Relaxed structures from a DFT study of these cases:
- a single Mo adatom on bare C54-TiSi2(001)
- a 2-atom Mo cluster on bare C54-TiSi2(001)
- a 3-atom Mo cluster on bare C54-TiSi2(001)
- a 4-atom Mo cluster on bare C54-TiSi2(001)
- a 5-atom Mo cluster on bare C54-TiSi2(001)
- a 6-atom Mo cluster on bare C54-TiSi2(001)

They can include metastable forms and reference structures, such as a clean host or a free molecule. Learned potentials proposed many of the starting structures, and made any amorphous part.

A slab (Mo2Si64Ti32), relaxed in PBEsol with the first 48 atoms held:
98
Lattice="12.5473 0 0 -1.763 12.492 0 0 0 25" pbc="T T F"
Si 4.962 0.254 2
Ti 2.242 0.781 2
Si 12.07 1.307 2
Si 9.447 1.816 2
Ti 6.727 2.342 2
Si 4.008 2.869 2
Si 1.384 3.377 2
Ti 11.212 3.904 2
Si 8.493 4.43 2
Si 5.869 4.938 2
Ti 3.15 5.465 2
Si 0.43 5.992 2
Si 10.354 6.5 2
Ti 7.634 7.027 2
Si 4.915 7.553 2
Si 2.292 8.062 2
Ti -0.428 8.588 2
Si 9.4 9.115 2
Si 6.776 9.623 2
Ti 4.057 10.15 2
Si 1.338 10.676 2
Si -1.286 11.184 2
Ti 8.542 11.711 2
Si 5.822 12.238 2
Ti 0 0 4.127
Si 9.828 0.527 4.127
Si 7.204 1.035 4.127
Ti 4.485 1.562 4.127
Si 1.765 2.088 4.127
Si 11.689 2.596 4.127
Ti 8.97 3.123 4.127
Si 6.25 3.65 4.127
Si 3.627 4.158 4.127
Ti 0.907 4.684 4.127
Si 10.735 5.211 4.127
Si 8.111 5.719 4.127
Ti 5.392 6.246 4.127
Si 2.673 6.773 4.127
Si 0.049 7.281 4.127
Ti 9.877 7.807 4.127
Si 7.158 8.334 4.127
Si 4.534 8.842 4.127
Ti 1.814 9.369 4.127
Si -0.905 9.896 4.127
Si 9.019 10.404 4.127
Ti 6.299 10.93 4.127
Si 3.58 11.457 4.127
Si 0.956 11.965 4.127
Si 8.041 2.073 6.25
Ti 2.708 3.084 6.242
Ti 6.271 0.007 6.251
Si 3.564 0.534 6.269
Si 0.885 1.073 6.276
Ti 10.744 1.564 6.318
Si 5.412 2.581 6.298
Si -0.027 3.69 6.292
Si 9.87 4.173 6.256
Ti 7.176 4.698 6.322
Si 4.481 5.244 6.278
Si 1.831 5.711 6.276
Ti 11.65 6.248 6.259
Si 8.944 6.8 6.266
Si 6.321 7.31 6.262
Ti 3.623 7.828 6.266
Si 0.922 8.276 6.279
Si 10.822 8.793 6.29
Ti 8.092 9.379 6.264
Si 5.367 9.924 6.274
Si 2.731 10.39 6.27
Ti 0.031 10.913 6.339
Si 9.876 11.439 6.256
Si 7.231 11.953 6.269
Si 2.252 4.223 8.328
Si 11.275 0.104 8.37
Ti 8.537 0.761 8.386
Si 5.799 1.237 8.439
Si 3.252 1.758 8.402
Ti 0.391 2.401 8.425
Si 10.182 3.009 8.381
Si 7.638 3.205 8.365
Ti 4.881 3.944 8.414
Si -0.582 4.982 8.422
Ti 9.324 5.477 8.379
Si 6.659 6.164 8.405
Si 4.136 6.646 8.425
Si 8.593 8.063 8.38
Ti 5.872 8.659 8.397
Si 3.109 9.185 8.378
Si 0.516 9.405 8.387
Ti 10.378 10.124 8.377
Si 7.626 10.706 8.385
Si 4.954 11.226 8.391
Ti 2.219 11.692 8.377
Si -0.478 12.419 8.385
Ti 1.414 6.873 8.485
Si 11.202 7.492 8.461
Mo 1.051 5.007 10.204
Mo 3.412 5.216 10.178

A slab (Mo3Si64Ti32), relaxed in r2SCAN+rVV10 with the first 48 atoms held:
99
Lattice="12.5473 0 0 -1.763 12.492 0 0 0 25" pbc="T T F"
Si 4.962 0.254 2
Ti 2.242 0.781 2
Si 12.07 1.307 2
Si 9.447 1.816 2
Ti 6.727 2.342 2
Si 4.008 2.869 2
Si 1.384 3.377 2
Ti 11.212 3.904 2
Si 8.493 4.43 2
Si 5.869 4.938 2
Ti 3.15 5.465 2
Si 0.43 5.992 2
Si 10.354 6.5 2
Ti 7.634 7.027 2
Si 4.915 7.553 2
Si 2.292 8.062 2
Ti -0.428 8.588 2
Si 9.4 9.115 2
Si 6.776 9.623 2
Ti 4.057 10.15 2
Si 1.338 10.676 2
Si -1.286 11.184 2
Ti 8.542 11.711 2
Si 5.822 12.238 2
Ti 0 0 4.127
Si 9.828 0.527 4.127
Si 7.204 1.035 4.127
Ti 4.485 1.562 4.127
Si 1.765 2.088 4.127
Si 11.689 2.596 4.127
Ti 8.97 3.123 4.127
Si 6.25 3.65 4.127
Si 3.627 4.158 4.127
Ti 0.907 4.684 4.127
Si 10.735 5.211 4.127
Si 8.111 5.719 4.127
Ti 5.392 6.246 4.127
Si 2.673 6.773 4.127
Si 0.049 7.281 4.127
Ti 9.877 7.807 4.127
Si 7.158 8.334 4.127
Si 4.534 8.842 4.127
Ti 1.814 9.369 4.127
Si -0.905 9.896 4.127
Si 9.019 10.404 4.127
Ti 6.299 10.93 4.127
Si 3.58 11.457 4.127
Si 0.956 11.965 4.127
Si 8.006 2.153 6.225
Ti -0.883 6.256 6.247
Si 7.293 11.9 6.217
Si 3.544 0.55 6.269
Si 0.912 1.053 6.257
Ti 10.774 1.579 6.333
Si 5.438 2.553 6.327
Ti 2.679 3.12 6.272
Si -0.05 3.698 6.276
Si 9.884 4.173 6.298
Ti 7.18 4.68 6.28
Si 4.472 5.172 6.26
Si 1.849 5.702 6.262
Si 8.929 6.806 6.29
Si 6.326 7.258 6.293
Ti 3.614 7.786 6.317
Si 0.902 8.304 6.251
Si 10.816 8.809 6.298
Ti 8.088 9.376 6.284
Si 5.386 9.928 6.333
Si 2.745 10.398 6.253
Ti 0.031 10.924 6.33
Si 9.838 11.476 6.324
Ti 4.509 12.479 6.311
Ti 8.452 0.747 8.241
Si 3.183 1.775 8.408
Ti 0.449 2.399 8.385
Ti 4.909 3.856 8.423
Si 2.191 4.467 8.377
Si -0.436 5.016 8.434
Ti 9.407 5.536 8.433
Si 6.682 5.983 8.438
Si 4.13 6.32 8.373
Ti 1.429 6.998 8.399
Si 11.255 7.497 8.441
Si 8.558 8.099 8.447
Ti 5.793 8.538 8.413
Si 3.108 9.26 8.388
Si 0.558 9.422 8.378
Ti 10.427 10.139 8.412
Ti 2.175 11.688 8.368
Si -0.433 12.437 8.394
Si 11.421 0.152 8.538
Si 5.718 1.252 8.542
Si 10.353 3.098 8.508
Si 7.597 3.545 8.534
Si 4.916 11.133 8.54
Si 7.7 10.436 8.6
Mo 9.934 1.292 10.193
Mo 7.456 1.766 10.275
Mo 6.548 11.869 10.312

A slab (Mo3Si64Ti32), relaxed in r2SCAN+rVV10 with the first 48 atoms held:
99
Lattice="12.5473 0 0 -1.763 12.492 0 0 0 25" pbc="T T F"
Si 4.962 0.254 2
Ti 2.242 0.781 2
Si 12.07 1.307 2
Si 9.447 1.816 2
Ti 6.727 2.342 2
Si 4.008 2.869 2
Si 1.384 3.377 2
Ti 11.212 3.904 2
Si 8.493 4.43 2
Si 5.869 4.938 2
Ti 3.15 5.465 2
Si 0.43 5.992 2
Si 10.354 6.5 2
Ti 7.634 7.027 2
Si 4.915 7.553 2
Si 2.292 8.062 2
Ti -0.428 8.588 2
Si 9.4 9.115 2
Si 6.776 9.623 2
Ti 4.057 10.15 2
Si 1.338 10.676 2
Si -1.286 11.184 2
Ti 8.542 11.711 2
Si 5.822 12.238 2
Ti 0 0 4.127
Si 9.828 0.527 4.127
Si 7.204 1.035 4.127
Ti 4.485 1.562 4.127
Si 1.765 2.088 4.127
Si 11.689 2.596 4.127
Ti 8.97 3.123 4.127
Si 6.25 3.65 4.127
Si 3.627 4.158 4.127
Ti 0.907 4.684 4.127
Si 10.735 5.211 4.127
Si 8.111 5.719 4.127
Ti 5.392 6.246 4.127
Si 2.673 6.773 4.127
Si 0.049 7.281 4.127
Ti 9.877 7.807 4.127
Si 7.158 8.334 4.127
Si 4.534 8.842 4.127
Ti 1.814 9.369 4.127
Si -0.905 9.896 4.127
Si 9.019 10.404 4.127
Ti 6.299 10.93 4.127
Si 3.58 11.457 4.127
Si 0.956 11.965 4.127
Si 5.427 2.572 6.23
Ti 2.677 3.123 6.247
Si 6.286 7.258 6.178
Si 10.796 8.937 6.206
Ti 8.032 9.406 6.218
Ti 0.122 10.928 6.202
Si 3.581 0.547 6.256
Si 0.892 1.002 6.308
Si 8.037 2.125 6.306
Si -0.065 3.688 6.29
Si 9.892 4.159 6.305
Ti 7.179 4.686 6.267
Si 4.454 5.218 6.252
Si 1.815 5.712 6.3
Si 8.908 6.79 6.254
Si 0.843 8.331 6.327
Si 5.323 9.808 6.318
Si 2.861 10.418 6.288
Si 9.961 11.381 6.278
Si 7.255 11.968 6.302
Ti 10.763 1.535 6.385
Ti 11.625 6.316 6.384
Ti 3.583 7.805 6.395
Ti 4.561 12.444 6.406
Si 9.399 8.325 8.155
Si 3.12 1.774 8.347
Ti 4.853 3.825 8.336
Ti 6.421 8.332 8.322
Si 2.055 9.334 8.341
Mo 8.667 11.031 8.343
Si 5.795 1.512 8.404
Ti 0.472 2.356 8.409
Si 2.193 4.405 8.388
Ti 9.291 5.565 8.389
Si 6.173 10.817 8.354
Ti 2.226 11.8 8.4
Si -0.363 12.242 8.355
Ti 8.481 0.839 8.463
Si 10.213 3.023 8.492
Si 7.556 3.406 8.475
Si -0.477 4.862 8.485
Si 4.067 6.186 8.457
Ti 1.359 6.941 8.489
Ti -0.617 9.487 8.456
Si 6.646 5.598 8.736
Si 11.01 0.878 9.119
Si 3.967 8.321 9.238
Si 11.36 7.029 9.265
Si 4.549 12.049 9.459
Mo 9.941 9.497 10.207
Mo 10.706 11.557 10.172

A slab (Mo3Si64Ti32, net moment 1.9 μB), relaxed in r2SCAN+rVV10 with the first 48 atoms held:
99
Lattice="12.5473 0 0 -1.763 12.492 0 0 0 25" pbc="T T F"
Si 4.962 0.254 2
Ti 2.242 0.781 2
Si 12.07 1.307 2
Si 9.447 1.816 2
Ti 6.727 2.342 2
Si 4.008 2.869 2
Si 1.384 3.377 2
Ti 11.212 3.904 2
Si 8.493 4.43 2
Si 5.869 4.938 2
Ti 3.15 5.465 2
Si 0.43 5.992 2
Si 10.354 6.5 2
Ti 7.634 7.027 2
Si 4.915 7.553 2
Si 2.292 8.062 2
Ti -0.428 8.588 2
Si 9.4 9.115 2
Si 6.776 9.623 2
Ti 4.057 10.15 2
Si 1.338 10.676 2
Si -1.286 11.184 2
Ti 8.542 11.711 2
Si 5.822 12.238 2
Ti 0 0 4.127
Si 9.828 0.527 4.127
Si 7.204 1.035 4.127
Ti 4.485 1.562 4.127
Si 1.765 2.088 4.127
Si 11.689 2.596 4.127
Ti 8.97 3.123 4.127
Si 6.25 3.65 4.127
Si 3.627 4.158 4.127
Ti 0.907 4.684 4.127
Si 10.735 5.211 4.127
Si 8.111 5.719 4.127
Ti 5.392 6.246 4.127
Si 2.673 6.773 4.127
Si 0.049 7.281 4.127
Ti 9.877 7.807 4.127
Si 7.158 8.334 4.127
Si 4.534 8.842 4.127
Ti 1.814 9.369 4.127
Si -0.905 9.896 4.127
Si 9.019 10.404 4.127
Ti 6.299 10.93 4.127
Si 3.58 11.457 4.127
Si 0.956 11.965 4.127
Si 8.006 2.152 6.224
Ti -0.883 6.259 6.249
Si 0.895 8.307 6.245
Si 7.294 11.898 6.216
Si 3.543 0.547 6.265
Si 0.916 1.056 6.257
Ti 10.773 1.581 6.322
Si 5.444 2.546 6.327
Ti 2.679 3.123 6.283
Si -0.055 3.705 6.282
Si 9.888 4.173 6.299
Ti 7.179 4.678 6.282
Si 4.468 5.172 6.258
Si 1.849 5.706 6.255
Si 8.924 6.806 6.291
Si 6.334 7.253 6.294
Ti 3.615 7.784 6.322
Si 10.815 8.807 6.3
Ti 8.087 9.378 6.289
Si 5.387 9.926 6.333
Si 2.748 10.396 6.25
Ti 0.028 10.923 6.332
Si 9.833 11.483 6.32
Ti 4.514 12.477 6.307
Ti 8.457 0.747 8.234
Si 3.201 1.741 8.392
Ti 0.459 2.405 8.386
Ti 4.906 3.848 8.415
Si 2.172 4.506 8.361
Si -0.453 5.024 8.432
Ti 9.407 5.527 8.44
Si 6.678 5.971 8.443
Si 4.137 6.307 8.369
Ti 1.418 7.003 8.393
Si 11.238 7.496 8.449
Si 8.589 8.107 8.445
Ti 5.808 8.538 8.404
Si 3.104 9.267 8.376
Si 0.55 9.413 8.361
Ti 10.422 10.158 8.403
Ti 2.173 11.679 8.361
Si -0.445 12.445 8.387
Si 11.397 0.178 8.527
Si 5.724 1.246 8.536
Si 10.352 3.071 8.498
Si 7.586 3.548 8.542
Si 4.929 11.13 8.53
Si 7.703 10.446 8.608
Mo 9.904 1.292 10.222
Mo 7.451 1.769 10.28
Mo 6.537 11.875 10.319

A slab (Mo3Si64Ti32, net moment 0.5 μB), relaxed in r2SCAN+rVV10 with the first 48 atoms held:
99
Lattice="12.5473 0 0 -1.763 12.492 0 0 0 25" pbc="T T F"
Si 4.962 0.254 2
Ti 2.242 0.781 2
Si 12.07 1.307 2
Si 9.447 1.816 2
Ti 6.727 2.342 2
Si 4.008 2.869 2
Si 1.384 3.377 2
Ti 11.212 3.904 2
Si 8.493 4.43 2
Si 5.869 4.938 2
Ti 3.15 5.465 2
Si 0.43 5.992 2
Si 10.354 6.5 2
Ti 7.634 7.027 2
Si 4.915 7.553 2
Si 2.292 8.062 2
Ti -0.428 8.588 2
Si 9.4 9.115 2
Si 6.776 9.623 2
Ti 4.057 10.15 2
Si 1.338 10.676 2
Si -1.286 11.184 2
Ti 8.542 11.711 2
Si 5.822 12.238 2
Ti 0 0 4.127
Si 9.828 0.527 4.127
Si 7.204 1.035 4.127
Ti 4.485 1.562 4.127
Si 1.765 2.088 4.127
Si 11.689 2.596 4.127
Ti 8.97 3.123 4.127
Si 6.25 3.65 4.127
Si 3.627 4.158 4.127
Ti 0.907 4.684 4.127
Si 10.735 5.211 4.127
Si 8.111 5.719 4.127
Ti 5.392 6.246 4.127
Si 2.673 6.773 4.127
Si 0.049 7.281 4.127
Ti 9.877 7.807 4.127
Si 7.158 8.334 4.127
Si 4.534 8.842 4.127
Ti 1.814 9.369 4.127
Si -0.905 9.896 4.127
Si 9.019 10.404 4.127
Ti 6.299 10.93 4.127
Si 3.58 11.457 4.127
Si 0.956 11.965 4.127
Si 3.597 0.535 6.247
Si 5.426 2.574 6.231
Si 6.291 7.256 6.177
Si 10.794 8.936 6.203
Ti 8.03 9.404 6.216
Ti 0.125 10.925 6.201
Si 0.891 0.99 6.311
Si 8.039 2.123 6.306
Ti 2.674 3.125 6.254
Si -0.062 3.692 6.29
Si 9.892 4.16 6.301
Ti 7.179 4.683 6.263
Si 4.452 5.226 6.255
Si 1.808 5.729 6.287
Si 8.907 6.787 6.258
Si 0.835 8.327 6.322
Si 5.327 9.811 6.318
Si 2.872 10.415 6.281
Si 9.955 11.38 6.28
Si 7.253 11.969 6.299
Ti 10.768 1.538 6.381
Ti 11.623 6.315 6.382
Ti 3.586 7.807 6.39
Ti 4.561 12.448 6.404
Si 9.406 8.326 8.153
Si 3.146 1.738 8.32
Ti 4.842 3.829 8.332
Ti 6.402 8.337 8.313
Si 2.052 9.336 8.321
Mo 8.649 11.045 8.339
Si 5.802 1.519 8.4
Ti 0.486 2.353 8.394
Si 2.176 4.458 8.353
Ti 9.295 5.555 8.385
Ti -0.612 9.467 8.44
Si 6.158 10.822 8.359
Ti 2.252 11.794 8.392
Si -0.338 12.24 8.357
Ti 8.491 0.843 8.461
Si 10.226 3.026 8.482
Si 7.545 3.409 8.474
Si -0.465 4.859 8.481
Si 4.109 6.214 8.45
Ti 1.361 6.949 8.489
Si 6.649 5.599 8.73
Si 11.02 0.881 9.11
Si 3.958 8.341 9.247
Si 11.359 7.021 9.258
Si 4.566 12.074 9.483
Mo 9.911 9.529 10.19
Mo 10.712 11.572 10.173

A slab (Mo3Si64Ti32), relaxed in RPBE with the first 48 atoms held:
99
Lattice="12.5473 0 0 -1.763 12.492 0 0 0 25" pbc="T T F"
Si 4.962 0.254 2
Ti 2.242 0.781 2
Si 12.07 1.307 2
Si 9.447 1.816 2
Ti 6.727 2.342 2
Si 4.008 2.869 2
Si 1.384 3.377 2
Ti 11.212 3.904 2
Si 8.493 4.43 2
Si 5.869 4.938 2
Ti 3.15 5.465 2
Si 0.43 5.992 2
Si 10.354 6.5 2
Ti 7.634 7.027 2
Si 4.915 7.553 2
Si 2.292 8.062 2
Ti -0.428 8.588 2
Si 9.4 9.115 2
Si 6.776 9.623 2
Ti 4.057 10.15 2
Si 1.338 10.676 2
Si -1.286 11.184 2
Ti 8.542 11.711 2
Si 5.822 12.238 2
Ti 0 0 4.127
Si 9.828 0.527 4.127
Si 7.204 1.035 4.127
Ti 4.485 1.562 4.127
Si 1.765 2.088 4.127
Si 11.689 2.596 4.127
Ti 8.97 3.123 4.127
Si 6.25 3.65 4.127
Si 3.627 4.158 4.127
Ti 0.907 4.684 4.127
Si 10.735 5.211 4.127
Si 8.111 5.719 4.127
Ti 5.392 6.246 4.127
Si 2.673 6.773 4.127
Si 0.049 7.281 4.127
Ti 9.877 7.807 4.127
Si 7.158 8.334 4.127
Si 4.534 8.842 4.127
Ti 1.814 9.369 4.127
Si -0.905 9.896 4.127
Si 9.019 10.404 4.127
Ti 6.299 10.93 4.127
Si 3.58 11.457 4.127
Si 0.956 11.965 4.127
Si 3.544 0.534 6.306
Si 0.931 1.042 6.304
Ti 10.77 1.575 6.329
Si 8.016 2.142 6.264
Ti 2.685 3.123 6.318
Si -0.045 3.68 6.315
Si 9.902 4.154 6.346
Ti 7.182 4.677 6.322
Si 4.46 5.198 6.309
Si 1.844 5.716 6.297
Ti 11.662 6.261 6.294
Si 8.933 6.798 6.332
Si 6.333 7.259 6.327
Ti 3.608 7.79 6.319
Si 0.881 8.326 6.294
Si 10.813 8.83 6.329
Ti 8.084 9.381 6.331
Si 2.757 10.389 6.301
Ti 0.025 10.928 6.332
Si 7.283 11.909 6.261
Ti 4.523 12.48 6.343
Si 5.43 2.558 6.362
Si 5.379 9.918 6.363
Si 9.833 11.488 6.354
Ti 8.468 0.754 8.309
Si 2.184 4.512 8.435
Si 3.122 9.187 8.448
Si 0.534 9.497 8.438
Si -0.489 12.358 8.446
Si 3.18 1.727 8.455
Ti 0.48 2.391 8.483
Ti 4.898 3.866 8.485
Si -0.439 4.955 8.465
Ti 9.432 5.498 8.511
Si 6.678 5.981 8.5
Si 4.1 6.396 8.457
Ti 1.381 7.019 8.48
Si 11.206 7.562 8.491
Si 8.582 8.085 8.508
Ti 5.823 8.55 8.492
Ti 10.393 10.181 8.491
Ti 2.194 11.672 8.469
Si 11.282 0.269 8.622
Si 5.735 1.259 8.589
Si 10.33 2.922 8.591
Si 7.603 3.527 8.619
Si 4.93 11.139 8.581
Si 7.697 10.51 8.672
Mo 7.397 1.773 10.413
Mo 9.838 1.271 10.487
Mo 6.49 11.87 10.452

A slab (Mo3Si64Ti32), relaxed in PBEsol with the first 48 atoms held:
99
Lattice="12.5473 0 0 -1.763 12.492 0 0 0 25" pbc="T T F"
Si 4.962 0.254 2
Ti 2.242 0.781 2
Si 12.07 1.307 2
Si 9.447 1.816 2
Ti 6.727 2.342 2
Si 4.008 2.869 2
Si 1.384 3.377 2
Ti 11.212 3.904 2
Si 8.493 4.43 2
Si 5.869 4.938 2
Ti 3.15 5.465 2
Si 0.43 5.992 2
Si 10.354 6.5 2
Ti 7.634 7.027 2
Si 4.915 7.553 2
Si 2.292 8.062 2
Ti -0.428 8.588 2
Si 9.4 9.115 2
Si 6.776 9.623 2
Ti 4.057 10.15 2
Si 1.338 10.676 2
Si -1.286 11.184 2
Ti 8.542 11.711 2
Si 5.822 12.238 2
Ti 0 0 4.127
Si 9.828 0.527 4.127
Si 7.204 1.035 4.127
Ti 4.485 1.562 4.127
Si 1.765 2.088 4.127
Si 11.689 2.596 4.127
Ti 8.97 3.123 4.127
Si 6.25 3.65 4.127
Si 3.627 4.158 4.127
Ti 0.907 4.684 4.127
Si 10.735 5.211 4.127
Si 8.111 5.719 4.127
Ti 5.392 6.246 4.127
Si 2.673 6.773 4.127
Si 0.049 7.281 4.127
Ti 9.877 7.807 4.127
Si 7.158 8.334 4.127
Si 4.534 8.842 4.127
Ti 1.814 9.369 4.127
Si -0.905 9.896 4.127
Si 9.019 10.404 4.127
Ti 6.299 10.93 4.127
Si 3.58 11.457 4.127
Si 0.956 11.965 4.127
Si 8.02 2.15 6.217
Si 0.897 8.321 6.249
Si 7.279 11.897 6.222
Si 3.559 0.528 6.261
Si 0.918 1.041 6.261
Ti 10.776 1.574 6.306
Si 5.42 2.559 6.319
Ti 2.684 3.122 6.288
Si -0.032 3.677 6.268
Si 9.882 4.16 6.296
Ti 7.178 4.684 6.278
Si 4.476 5.187 6.262
Si 1.83 5.721 6.251
Ti -0.883 6.258 6.261
Si 8.944 6.796 6.284
Si 6.315 7.271 6.279
Ti 3.605 7.793 6.291
Si 10.799 8.834 6.277
Ti 8.083 9.378 6.281
Si 5.387 9.921 6.317
Si 2.74 10.4 6.254
Ti 0.027 10.926 6.301
Si 9.846 11.479 6.303
Ti 4.519 12.482 6.302
Ti 8.458 0.756 8.212
Si 3.186 1.716 8.372
Ti 0.464 2.376 8.38
Ti 4.906 3.871 8.401
Si 2.178 4.524 8.352
Si -0.436 4.932 8.386
Ti 9.421 5.506 8.416
Si 6.678 6.001 8.407
Si 4.109 6.378 8.369
Ti 1.376 7.018 8.385
Si 11.193 7.579 8.392
Si 8.564 8.084 8.415
Ti 5.824 8.558 8.403
Si 3.126 9.216 8.364
Si 0.54 9.487 8.354
Ti 10.389 10.161 8.399
Ti 2.2 11.678 8.378
Si -0.473 12.362 8.374
Si 11.32 0.194 8.521
Si 5.751 1.266 8.511
Si 10.326 3.002 8.495
Si 7.601 3.503 8.494
Si 7.68 10.538 8.535
Si 4.932 11.149 8.508
Mo 9.87 1.282 10.275
Mo 7.445 1.779 10.276
Mo 6.526 11.898 10.306

A slab (Mo4Si64Ti32), relaxed in r2SCAN+rVV10 with the first 48 atoms held:
100
Lattice="12.5473 0 0 -1.763 12.492 0 0 0 25" pbc="T T F"
Si 4.962 0.254 2
Ti 2.242 0.781 2
Si 12.07 1.307 2
Si 9.447 1.816 2
Ti 6.727 2.342 2
Si 4.008 2.869 2
Si 1.384 3.377 2
Ti 11.212 3.904 2
Si 8.493 4.43 2
Si 5.869 4.938 2
Ti 3.15 5.465 2
Si 0.43 5.992 2
Si 10.354 6.5 2
Ti 7.634 7.027 2
Si 4.915 7.553 2
Si 2.292 8.062 2
Ti -0.428 8.588 2
Si 9.4 9.115 2
Si 6.776 9.623 2
Ti 4.057 10.15 2
Si 1.338 10.676 2
Si -1.286 11.184 2
Ti 8.542 11.711 2
Si 5.822 12.238 2
Ti 0 0 4.127
Si 9.828 0.527 4.127
Si 7.204 1.035 4.127
Ti 4.485 1.562 4.127
Si 1.765 2.088 4.127
Si 11.689 2.596 4.127
Ti 8.97 3.123 4.127
Si 6.25 3.65 4.127
Si 3.627 4.158 4.127
Ti 0.907 4.684 4.127
Si 10.735 5.211 4.127
Si 8.111 5.719 4.127
Ti 5.392 6.246 4.127
Si 2.673 6.773 4.127
Si 0.049 7.281 4.127
Ti 9.877 7.807 4.127
Si 7.158 8.334 4.127
Si 4.534 8.842 4.127
Ti 1.814 9.369 4.127
Si -0.905 9.896 4.127
Si 9.019 10.404 4.127
Ti 6.299 10.93 4.127
Si 3.58 11.457 4.127
Si 0.956 11.965 4.127
Si 8.051 2.076 6.25
Ti 2.695 3.117 6.24
Si 9.871 4.195 6.25
Ti 11.655 6.24 6.241
Ti 8.115 9.373 6.243
Ti 6.278 0.015 6.291
Si 3.535 0.569 6.279
Si 0.944 1.022 6.313
Ti 10.751 1.58 6.295
Si 5.41 2.584 6.28
Si -0.036 3.689 6.282
Ti 7.171 4.707 6.331
Si 4.468 5.221 6.283
Si 1.865 5.663 6.267
Si 8.917 6.819 6.282
Si 6.308 7.34 6.259
Ti 3.609 7.789 6.283
Si 0.904 8.299 6.283
Si 10.84 8.79 6.304
Si 5.316 9.948 6.333
Si 2.76 10.352 6.288
Si 9.889 11.446 6.263
Si 7.246 11.925 6.278
Ti 0.045 10.913 6.398
Si 11.222 0.132 8.356
Ti 8.638 0.791 8.38
Si 5.816 1.389 8.409
Ti 0.376 2.409 8.401
Si 10.255 3.065 8.366
Si 7.713 3.202 8.372
Ti 5.015 3.919 8.401
Si -0.534 4.988 8.431
Ti 9.298 5.483 8.393
Si 6.62 6.201 8.372
Si 4.054 6.407 8.433
Ti 1.358 6.883 8.39
Si 8.532 8.111 8.419
Ti 5.815 8.644 8.439
Ti 10.335 10.136 8.42
Si 7.633 10.628 8.408
Ti 2.349 11.738 8.387
Si 3.111 1.934 8.505
Si 2.325 4.295 8.453
Si 11.119 7.383 8.486
Si 3.143 8.82 8.538
Si 0.235 9.197 8.503
Si 5.109 11.334 8.58
Si -0.633 12.442 8.562
Mo 0.63 10.961 10.085
Mo 3.475 10.428 10.252
Mo 1.603 8.532 10.606
Mo 1.792 10.089 12.087

A slab (Mo4Si64Ti32, net moment 1.6 μB), relaxed in r2SCAN+rVV10 with the first 48 atoms held:
100
Lattice="12.5473 0 0 -1.763 12.492 0 0 0 25" pbc="T T F"
Si 4.962 0.254 2
Ti 2.242 0.781 2
Si 12.07 1.307 2
Si 9.447 1.816 2
Ti 6.727 2.342 2
Si 4.008 2.869 2
Si 1.384 3.377 2
Ti 11.212 3.904 2
Si 8.493 4.43 2
Si 5.869 4.938 2
Ti 3.15 5.465 2
Si 0.43 5.992 2
Si 10.354 6.5 2
Ti 7.634 7.027 2
Si 4.915 7.553 2
Si 2.292 8.062 2
Ti -0.428 8.588 2
Si 9.4 9.115 2
Si 6.776 9.623 2
Ti 4.057 10.15 2
Si 1.338 10.676 2
Si -1.286 11.184 2
Ti 8.542 11.711 2
Si 5.822 12.238 2
Ti 0 0 4.127
Si 9.828 0.527 4.127
Si 7.204 1.035 4.127
Ti 4.485 1.562 4.127
Si 1.765 2.088 4.127
Si 11.689 2.596 4.127
Ti 8.97 3.123 4.127
Si 6.25 3.65 4.127
Si 3.627 4.158 4.127
Ti 0.907 4.684 4.127
Si 10.735 5.211 4.127
Si 8.111 5.719 4.127
Ti 5.392 6.246 4.127
Si 2.673 6.773 4.127
Si 0.049 7.281 4.127
Ti 9.877 7.807 4.127
Si 7.158 8.334 4.127
Si 4.534 8.842 4.127
Ti 1.814 9.369 4.127
Si -0.905 9.896 4.127
Si 9.019 10.404 4.127
Ti 6.299 10.93 4.127
Si 3.58 11.457 4.127
Si 0.956 11.965 4.127
Ti 6.273 0 6.16
Si 3.526 0.561 6.276
Si 0.928 1.037 6.258
Ti 10.757 1.578 6.336
Si 8.049 2.121 6.282
Si 5.388 2.632 6.269
Ti 2.697 3.094 6.303
Si -0.026 3.657 6.258
Si 9.893 4.188 6.262
Ti 7.195 4.703 6.331
Si 4.484 5.191 6.314
Si 1.863 5.667 6.278
Ti -0.882 6.246 6.278
Si 8.92 6.826 6.278
Si 6.3 7.302 6.314
Ti 3.588 7.789 6.33
Si 0.891 8.303 6.262
Si 10.809 8.836 6.257
Ti 8.086 9.399 6.303
Si 5.395 9.861 6.27
Si 2.734 10.372 6.282
Ti 0.026 10.914 6.337
Si 9.855 11.456 6.258
Si 7.258 11.931 6.274
Si 5.828 1.247 8.184
Si 4.955 11.248 8.185
Si 11.28 0.071 8.378
Ti 8.465 0.738 8.382
Ti 0.382 2.347 8.389
Si 10.247 3.098 8.396
Si 2.213 4.399 8.422
Si -0.379 4.863 8.367
Ti 9.414 5.538 8.397
Si 6.666 6.127 8.434
Si 4.119 6.367 8.433
Ti 1.37 6.953 8.397
Si 11.159 7.632 8.366
Si 8.572 8.093 8.422
Si 0.537 9.392 8.395
Ti 10.403 10.147 8.389
Ti 2.319 11.753 8.383
Si -0.495 12.424 8.379
Si 7.705 3.425 8.536
Ti 4.993 3.809 8.492
Ti 5.791 8.685 8.493
Si 3.079 9.065 8.536
Si 3.031 1.9 8.637
Si 7.755 10.592 8.637
Mo 6.943 1.754 10.234
Mo 3.843 10.733 10.234
Mo 4.702 0.925 10.279
Mo 6.086 11.563 10.278
